Relaxed surfaces of Li6Nb7O14 (P63/m)

Miller indices refer to the conventional cell with roughly a = 7.7 Å, c = 10.4 Å. A slab's termination, or an adsorbate's site, needn't be the most stable one. Unless it was free, the lattice is the bulk crystal's, which may come from another functional.

A (0001) slab with H added as an adsorbate (1 H, 12 Li, 14 Nb and 28 O atoms), relaxed in RPBE with the first 37 atoms held:
55
Lattice="7.8081 0 0 -3.904 6.762 0 0 0 25.4738" pbc="T T F"
Li 5.129 0.847 6.566
Li 2.073 1.897 6.566
Li 4.51 4.018 6.566
O 3.904 2.254 7.348
O 1.674 0.349 7.543
O 6.668 1.275 7.543
O 1.122 3.185 7.529
O -1.707 4.197 7.529
O 3.369 5.137 7.543
O 0.584 6.141 7.529
Nb 3.352 0.631 8.807
Nb 0.529 1.605 8.835
Nb 5.585 2.587 8.807
Nb 2.775 3.544 8.807
Nb 0 4.508 8.769
Nb -2.779 5.501 8.835
Nb 2.249 6.418 8.835
O 1.722 0.343 10.112
O 6.65 1.32 10.112
O 3.904 2.254 10.103
O 1.102 3.22 10.129
O -1.667 4.198 10.129
O 3.34 5.099 10.112
O 0.565 6.107 10.129
Li 5.113 0.948 11.486
Li 2.169 1.86 11.486
Li -0.527 2.808 11.488
Li 4.431 3.954 11.486
Li 1.735 4.902 11.488
Li -1.209 5.814 11.488
O 3.339 0.655 12.845
O 5.571 2.564 12.845
O 2.802 3.542 12.845
O 0.564 1.663 12.862
O 0 4.508 12.87
O -2.746 5.442 12.862
O 2.182 6.419 12.862
Nb 1.134 3.22 14.149
Nb -1.683 4.17 14.149
Nb 0.549 6.134 14.149
Nb 1.649 0.347 14.156
Nb 6.683 1.255 14.157
Nb 3.904 2.254 14.214
Nb 3.38 5.16 14.157
O 3.319 0.589 15.424
O 0.522 1.659 15.408
O 5.638 2.579 15.424
O 2.754 3.593 15.424
O 0 4.508 15.411
O -2.728 5.481 15.408
O 2.207 6.385 15.408
Li -0.548 2.955 16.714
Li 1.618 4.805 16.714
Li -1.069 5.758 16.713
H 0.001 4.506 17.884

A (0001) slab with H added as an adsorbate (1 H, 12 Li, 14 Nb and 28 O atoms), relaxed in RPBE with the first 37 atoms held:
55
Lattice="7.8081 0 0 -3.904 6.762 0 0 0 25.4738" pbc="T T F"
Li 5.129 0.847 6.566
Li 2.073 1.897 6.566
Li 4.51 4.018 6.566
O 3.904 2.254 7.348
O 1.674 0.349 7.543
O 6.668 1.275 7.543
O 1.122 3.185 7.529
O -1.707 4.197 7.529
O 3.369 5.137 7.543
O 0.584 6.141 7.529
Nb 3.352 0.631 8.807
Nb 0.529 1.605 8.835
Nb 5.585 2.587 8.807
Nb 2.775 3.544 8.807
Nb 0 4.508 8.769
Nb -2.779 5.501 8.835
Nb 2.249 6.418 8.835
O 1.722 0.343 10.112
O 6.65 1.32 10.112
O 3.904 2.254 10.103
O 1.102 3.22 10.129
O -1.667 4.198 10.129
O 3.34 5.099 10.112
O 0.565 6.107 10.129
Li 5.113 0.948 11.486
Li 2.169 1.86 11.486
Li -0.527 2.808 11.488
Li 4.431 3.954 11.486
Li 1.735 4.902 11.488
Li -1.209 5.814 11.488
O 3.339 0.655 12.845
O 5.571 2.564 12.845
O 2.802 3.542 12.845
O 0.564 1.663 12.862
O 0 4.508 12.87
O -2.746 5.442 12.862
O 2.182 6.419 12.862
Nb 6.691 1.267 14.148
Nb -1.672 4.174 14.13
Nb 3.357 5.172 14.145
Nb 1.649 0.346 14.156
Nb 3.893 2.237 14.178
Nb 1.145 3.226 14.189
Nb 0.559 6.117 14.18
O 3.314 0.594 15.421
O 0.517 1.653 15.416
O 5.588 2.598 15.427
O 2.853 3.561 15.421
O -0.034 4.499 15.444
O -2.763 5.449 15.419
O 2.232 6.435 15.359
Li -0.655 2.967 16.695
Li 4.549 3.898 16.684
Li -1.159 5.693 16.693
H -1.704 4.187 17.755

A (0001) slab with OH added as an adsorbate (1 H, 12 Li, 14 Nb and 29 O atoms), relaxed in RPBE with the first 37 atoms held:
56
Lattice="7.8081 0 0 -3.904 6.762 0 0 0 25.4738" pbc="T T F"
Li 5.129 0.847 6.566
Li 2.073 1.897 6.566
Li 4.51 4.018 6.566
O 3.904 2.254 7.348
O 1.674 0.349 7.543
O 6.668 1.275 7.543
O 1.122 3.185 7.529
O -1.707 4.197 7.529
O 3.369 5.137 7.543
O 0.584 6.141 7.529
Nb 3.352 0.631 8.807
Nb 0.529 1.605 8.835
Nb 5.585 2.587 8.807
Nb 2.775 3.544 8.807
Nb 0 4.508 8.769
Nb -2.779 5.501 8.835
Nb 2.249 6.418 8.835
O 1.722 0.343 10.112
O 6.65 1.32 10.112
O 3.904 2.254 10.103
O 1.102 3.22 10.129
O -1.667 4.198 10.129
O 3.34 5.099 10.112
O 0.565 6.107 10.129
Li 5.113 0.948 11.486
Li 2.169 1.86 11.486
Li -0.527 2.808 11.488
Li 4.431 3.954 11.486
Li 1.735 4.902 11.488
Li -1.209 5.814 11.488
O 3.339 0.655 12.845
O 5.571 2.564 12.845
O 2.802 3.542 12.845
O 0.564 1.663 12.862
O 0 4.508 12.87
O -2.746 5.442 12.862
O 2.182 6.419 12.862
Nb 1.135 3.219 14.147
Nb -1.684 4.169 14.147
Nb 0.549 6.136 14.147
Nb 1.649 0.347 14.159
Nb 6.683 1.255 14.159
Nb 3.904 2.254 14.213
Nb 3.38 5.16 14.159
O 3.321 0.589 15.425
O 0.522 1.661 15.409
O 5.638 2.582 15.425
O 2.754 3.592 15.424
O 0 4.508 15.4
O -2.727 5.48 15.409
O 2.205 6.384 15.409
Li -0.539 3 16.731
Li 1.574 4.795 16.731
Li -1.035 5.727 16.731
O 0 4.507 17.915
H 0 4.507 18.881

A (0001) slab with OH added as an adsorbate (1 H, 12 Li, 14 Nb and 29 O atoms), relaxed in RPBE with the first 37 atoms held:
56
Lattice="7.8081 0 0 -3.904 6.762 0 0 0 25.4738" pbc="T T F"
Li 5.129 0.847 6.566
Li 2.073 1.897 6.566
Li 4.51 4.018 6.566
O 3.904 2.254 7.348
O 1.674 0.349 7.543
O 6.668 1.275 7.543
O 1.122 3.185 7.529
O -1.707 4.197 7.529
O 3.369 5.137 7.543
O 0.584 6.141 7.529
Nb 3.352 0.631 8.807
Nb 0.529 1.605 8.835
Nb 5.585 2.587 8.807
Nb 2.775 3.544 8.807
Nb 0 4.508 8.769
Nb -2.779 5.501 8.835
Nb 2.249 6.418 8.835
O 1.722 0.343 10.112
O 6.65 1.32 10.112
O 3.904 2.254 10.103
O 1.102 3.22 10.129
O -1.667 4.198 10.129
O 3.34 5.099 10.112
O 0.565 6.107 10.129
Li 5.113 0.948 11.486
Li 2.169 1.86 11.486
Li -0.527 2.808 11.488
Li 4.431 3.954 11.486
Li 1.735 4.902 11.488
Li -1.209 5.814 11.488
O 3.339 0.655 12.845
O 5.571 2.564 12.845
O 2.802 3.542 12.845
O 0.564 1.663 12.862
O 0 4.508 12.87
O -2.746 5.442 12.862
O 2.182 6.419 12.862
Nb 1.654 0.325 14.1
Nb 6.7 1.27 14.1
Nb 3.359 5.168 14.1
Nb 3.904 2.254 14.205
Nb 1.126 3.24 14.203
Nb -1.661 4.167 14.203
Nb 0.535 6.117 14.203
O 3.264 0.637 15.421
O 0.54 1.567 15.413
O 5.624 2.508 15.421
O 2.824 3.617 15.421
O 0 4.508 15.405
O -2.817 5.511 15.413
O 2.277 6.446 15.413
Li 1.556 0.242 16.796
Li 6.82 1.226 16.796
Li 3.336 5.293 16.796
O 0 0 17.917
H 0 0 18.882

A (0001) slab with OH added as an adsorbate (1 H, 12 Li, 14 Nb and 29 O atoms), relaxed in RPBE with the first 37 atoms held:
56
Lattice="7.8081 0 0 -3.904 6.762 0 0 0 25.4738" pbc="T T F"
Li 5.129 0.847 6.566
Li 2.073 1.897 6.566
Li 4.51 4.018 6.566
O 3.904 2.254 7.348
O 1.674 0.349 7.543
O 6.668 1.275 7.543
O 1.122 3.185 7.529
O -1.707 4.197 7.529
O 3.369 5.137 7.543
O 0.584 6.141 7.529
Nb 3.352 0.631 8.807
Nb 0.529 1.605 8.835
Nb 5.585 2.587 8.807
Nb 2.775 3.544 8.807
Nb 0 4.508 8.769
Nb -2.779 5.501 8.835
Nb 2.249 6.418 8.835
O 1.722 0.343 10.112
O 6.65 1.32 10.112
O 3.904 2.254 10.103
O 1.102 3.22 10.129
O -1.667 4.198 10.129
O 3.34 5.099 10.112
O 0.565 6.107 10.129
Li 5.113 0.948 11.486
Li 2.169 1.86 11.486
Li -0.527 2.808 11.488
Li 4.431 3.954 11.486
Li 1.735 4.902 11.488
Li -1.209 5.814 11.488
O 3.339 0.655 12.845
O 5.571 2.564 12.845
O 2.802 3.542 12.845
O 0.564 1.663 12.862
O 0 4.508 12.87
O -2.746 5.442 12.862
O 2.182 6.419 12.862
Nb 1.655 0.333 14.149
Nb 6.705 1.269 14.145
Nb 0.547 6.123 14.126
Nb 3.895 2.273 14.179
Nb 1.115 3.22 14.181
Nb -1.684 4.157 14.191
Nb 3.379 5.16 14.156
O 3.361 0.621 15.422
O 0.553 1.612 15.361
O 5.562 2.51 15.424
O 2.762 3.594 15.424
O 0.011 4.545 15.44
O -2.732 5.488 15.419
O 2.195 6.43 15.414
Li 5.006 0.866 16.702
Li 1.598 4.932 16.713
Li -0.987 5.854 16.717
O 0.576 6.145 17.846
H 0.579 6.153 18.811

A (0001) slab (12 Li, 14 Nb and 28 O atoms), relaxed in RPBE with the first 37 atoms held:
54
Lattice="7.8081 0 0 -3.904 6.762 0 0 0 25.4738" pbc="T T F"
Li 5.129 0.847 6.566
Li 2.073 1.897 6.566
Li 4.51 4.018 6.566
O 3.904 2.254 7.348
O 1.674 0.349 7.543
O 6.668 1.275 7.543
O 1.122 3.185 7.529
O -1.707 4.197 7.529
O 3.369 5.137 7.543
O 0.584 6.141 7.529
Nb 3.352 0.631 8.807
Nb 0.529 1.605 8.835
Nb 5.585 2.587 8.807
Nb 2.775 3.544 8.807
Nb 0 4.508 8.769
Nb -2.779 5.501 8.835
Nb 2.249 6.418 8.835
O 1.722 0.343 10.112
O 6.65 1.32 10.112
O 3.904 2.254 10.103
O 1.102 3.22 10.129
O -1.667 4.198 10.129
O 3.34 5.099 10.112
O 0.565 6.107 10.129
Li 5.113 0.948 11.486
Li 2.169 1.86 11.486
Li -0.527 2.808 11.488
Li 4.431 3.954 11.486
Li 1.735 4.902 11.488
Li -1.209 5.814 11.488
O 3.339 0.655 12.845
O 5.571 2.564 12.845
O 2.802 3.542 12.845
O 0.564 1.663 12.862
O 0 4.508 12.87
O -2.746 5.442 12.862
O 2.182 6.419 12.862
Nb 1.654 0.345 14.138
Nb 6.683 1.261 14.138
Nb 3.375 5.157 14.138
Nb 3.904 2.254 14.205
Nb 1.129 3.218 14.167
Nb -1.682 4.175 14.167
Nb 0.552 6.131 14.167
O 3.319 0.62 15.446
O 0.535 1.625 15.431
O 5.611 2.565 15.446
O 2.782 3.577 15.445
O -2.764 5.487 15.431
O 2.23 6.413 15.431
O 0 4.508 15.625
Li -0.606 2.742 16.407
Li 1.831 4.865 16.407
Li -1.225 5.914 16.408
